Relaxed structures: FeGa5

In FeGa5, one Ga atom in 20 (2-fold site) was replaced by Si, Zn or In. All runs used one cell of 24 atoms, in which the atoms and the lattice relaxed.

FeGa5 (I4/mcm), spin-polarized, relaxed in PBEsol:
{"group": "I4/mcm", "cell": {"a": 6.261, "c": 9.447}, "sites": [["Fe", "4a", 0, 0, 0.25], ["Ga", "4c", 0, 0, 0], ["Ga", "16l", 0.1551, 0.3449, 0.1447]]}

FeGa5 (I4/mcm), spin-polarized, relaxed in HSE12s (doubtful):
{"group": "I4/mcm", "cell": {"a": 6.486, "c": 10.006}, "sites": [["Fe", "4a", 0, 0, 0.25], ["Ga", "4c", 0, 0, 0], ["Ga", "16l", 0.1498, 0.3502, 0.1407]]}

Si substituting for Ga (2-fold site) in FeGa5 (I4/mcm), 1 in 20, spin-polarized, relaxed in PBEsol:
{"group": "P4/m", "cell": {"a": 6.282, "c": 9.299}, "sites": [["Fe", "2g", 0, 0, 0.2396], ["Fe", "2h", 0.5, 0.5, 0.251], ["Ga", "1b", 0, 0, 0.5], ["Ga", "1c", 0.5, 0.5, 0], ["Ga", "1d", 0.5, 0.5, 0.5], ["Ga", "8l", 0.1544, 0.6565, 0.3542], ["Ga", "8l", 0.1572, 0.3447, 0.1422], ["Si", "1a", 0, 0, 0]]}

Si substituting for Ga (2-fold site) in FeGa5 (I4/mcm), 1 in 20, spin-polarized, relaxed in HSE06 (doubtful):
{"group": "P4/m", "cell": {"a": 6.402, "c": 9.765}, "sites": [["Fe", "2g", 0, 0, 0.2394], ["Fe", "2h", 0.5, 0.5, 0.2513], ["Ga", "1b", 0, 0, 0.5], ["Ga", "1c", 0.5, 0.5, 0], ["Ga", "1d", 0.5, 0.5, 0.5], ["Ga", "8l", 0.1473, 0.3444, 0.1418], ["Ga", "8l", 0.1532, 0.6491, 0.3558], ["Si", "1a", 0, 0, 0]]}

Si substituting for Ga (2-fold site) in FeGa5 (I4/mcm), 1 in 20, spin-polarized, relaxed in HSE12s (doubtful):
{"group": "P4/m", "cell": {"a": 6.479, "c": 9.907}, "sites": [["Fe", "2g", 0, 0, 0.2415], ["Fe", "2h", 0.5, 0.5, 0.2519], ["Ga", "1b", 0, 0, 0.5], ["Ga", "1c", 0.5, 0.5, 0], ["Ga", "1d", 0.5, 0.5, 0.5], ["Ga", "8l", 0.1446, 0.3461, 0.1395], ["Ga", "8l", 0.1515, 0.6461, 0.3577], ["Si", "1a", 0, 0, 0]]}

Zn substituting for Ga (2-fold site) in FeGa5 (I4/mcm), 1 in 20, spin-polarized, relaxed in PBEsol:
{"group": "P4/m", "cell": {"a": 6.211, "c": 9.541}, "sites": [["Fe", "2g", 0, 0, 0.2558], ["Fe", "2h", 0.5, 0.5, 0.2483], ["Ga", "1b", 0, 0, 0.5], ["Ga", "1c", 0.5, 0.5, 0], ["Ga", "1d", 0.5, 0.5, 0.5], ["Ga", "8l", 0.1526, 0.338, 0.1432], ["Ga", "8l", 0.1549, 0.6526, 0.3548], ["Zn", "1a", 0, 0, 0]]}

Zn substituting for Ga (2-fold site) in FeGa5 (I4/mcm), 1 in 20, spin-polarized, relaxed in HSE06 (doubtful):
{"group": "P4/m", "cell": {"a": 6.412, "c": 9.893}, "sites": [["Fe", "2g", 0, 0, 0.2524], ["Fe", "2h", 0.5, 0.5, 0.251], ["Ga", "1b", 0, 0, 0.5], ["Ga", "1c", 0.5, 0.5, 0], ["Ga", "1d", 0.5, 0.5, 0.5], ["Ga", "8l", 0.1446, 0.3422, 0.1409], ["Ga", "8l", 0.1543, 0.646, 0.3565], ["Zn", "1a", 0, 0, 0]]}

Zn substituting for Ga (2-fold site) in FeGa5 (I4/mcm), 1 in 20, spin-polarized, relaxed in HSE12s (doubtful):
{"group": "P4/m", "cell": {"a": 6.466, "c": 10.028}, "sites": [["Fe", "2g", 0, 0, 0.2538], ["Fe", "2h", 0.5, 0.5, 0.2501], ["Ga", "1b", 0, 0, 0.5], ["Ga", "1c", 0.5, 0.5, 0], ["Ga", "1d", 0.5, 0.5, 0.5], ["Ga", "8l", 0.1486, 0.3459, 0.1383], ["Ga", "8l", 0.1502, 0.6486, 0.3585], ["Zn", "1a", 0, 0, 0]]}

In substituting for Ga (2-fold site) in FeGa5 (I4/mcm), 1 in 20, spin-polarized, relaxed in PBEsol (doubtful):
{"group": "P4/m", "cell": {"a": 6.269, "c": 9.65}, "sites": [["Fe", "2g", 0, 0, 0.2601], ["Fe", "2h", 0.5, 0.5, 0.2477], ["Ga", "1b", 0, 0, 0.5], ["Ga", "1c", 0.5, 0.5, 0], ["Ga", "1d", 0.5, 0.5, 0.5], ["Ga", "8l", 0.1541, 0.3531, 0.1555], ["Ga", "8l", 0.1585, 0.6562, 0.3604], ["In", "1a", 0, 0, 0]]}

In substituting for Ga (2-fold site) in FeGa5 (I4/mcm), 1 in 20, spin-polarized, relaxed in HSE06 (doubtful):
{"group": "P4/m", "cell": {"a": 6.462, "c": 10.004}, "sites": [["Fe", "2g", 0, 0, 0.2605], ["Fe", "2h", 0.5, 0.5, 0.2486], ["Ga", "1b", 0, 0, 0.5], ["Ga", "1c", 0.5, 0.5, 0], ["Ga", "1d", 0.5, 0.5, 0.5], ["Ga", "8l", 0.1494, 0.6542, 0.3597], ["Ga", "8l", 0.1564, 0.3615, 0.1485], ["In", "1a", 0, 0, 0]]}

In substituting for Ga (2-fold site) in FeGa5 (I4/mcm), 1 in 20, spin-polarized, relaxed in HSE12s (doubtful):
{"group": "P4/m", "cell": {"a": 6.528, "c": 10.106}, "sites": [["Fe", "2g", 0, 0, 0.2604], ["Fe", "2h", 0.5, 0.5, 0.2484], ["Ga", "1b", 0, 0, 0.5], ["Ga", "1c", 0.5, 0.5, 0], ["Ga", "1d", 0.5, 0.5, 0.5], ["Ga", "8l", 0.1462, 0.6522, 0.3607], ["Ga", "8l", 0.1546, 0.3622, 0.1459], ["In", "1a", 0, 0, 0]]}
